Relaxed point defects in CoCN2 (P63/mmc)

Each is one defect in a periodic cell, named by the atoms that it adds and removes. Nearby atoms may have rearranged, and its site needn't be the most stable one. Unless it was free, the lattice is the bulk crystal's, which may come from another functional.

One interstitial C atom (C19Co18N36), relaxed in r2SCAN with the lattice free:
73
Lattice="4.7279 8.3606 0.056 9.4558 0 0 -18.9117 11.0831 -9.3058" pbc="T T T"
Co -12.606 11.08 -9.254
Co -12.606 16.603 -9.251
Co -15.776 11.03 -9.237
Co -9.436 11.03 -9.237
Co -14.182 13.852 -9.24
Co -11.03 13.852 -9.24
Co -9.464 16.688 -9.241
Co -6.292 16.688 -9.241
N -14.191 10.15 -8.175
N -11.022 10.15 -8.175
N -9.416 12.969 -8.165
N -6.341 12.969 -8.165
N -7.878 15.772 -8.195
N -7.878 10.011 -8.073
N -12.606 12.905 -8.117
N -11.037 15.686 -8.139
N -4.719 15.686 -8.139
C -7.878 15.681 -6.969
C -7.878 10.082 -6.851
C -10.989 10.17 -6.941
C -4.767 10.17 -6.941
C -3.15 12.904 -6.887
C -9.439 12.958 -6.934
C -6.318 12.958 -6.934
C -4.706 15.708 -6.915
C -1.594 15.708 -6.915
N -3.15 7.232 -5.808
N -9.424 7.367 -5.743
N -6.332 7.367 -5.743
N -4.813 10.174 -5.723
N -1.488 10.174 -5.723
N -6.293 12.939 -5.71
N -3.15 12.911 -5.66
N -0.008 12.939 -5.71
N -7.878 10.144 -5.624
Co -4.774 8.222 -4.685
Co -1.527 8.222 -4.685
Co -6.304 5.521 -4.635
Co 0.003 5.521 -4.635
Co 1.578 8.292 -4.574
Co -0.012 11.085 -4.562
Co 3.167 11.085 -4.562
Co 1.578 13.849 -4.58
Co -3.15 11.073 -4.42
N -3.15 9.041 -3.867
N -4.719 6.427 -3.509
N -1.582 6.427 -3.509
N 1.578 6.451 -3.515
N 1.578 12.012 -3.458
N -1.527 12.09 -3.454
N 4.682 12.09 -3.454
N -0.014 9.211 -3.443
N 3.169 9.211 -3.443
C 6.306 9.895 -2.951
C -3.15 3.655 -2.288
C -0.053 3.772 -2.283
C 3.208 3.772 -2.283
C -1.588 6.462 -2.282
C 1.578 6.502 -2.286
C 4.744 6.462 -2.282
C -0.042 9.233 -2.22
C 3.198 9.232 -2.22
N 6.306 9.898 -1.658
N 6.306 3.659 -1.06
N -0.034 3.797 -1.058
N 3.189 3.797 -1.058
N 4.748 6.485 -1.054
N 7.863 6.485 -1.054
N 1.578 6.557 -1.063
N 3.228 9.265 -0.987
N 9.384 9.265 -0.987
C 6.306 8.967 -0.778
Co 1.578 2.864 -0.004
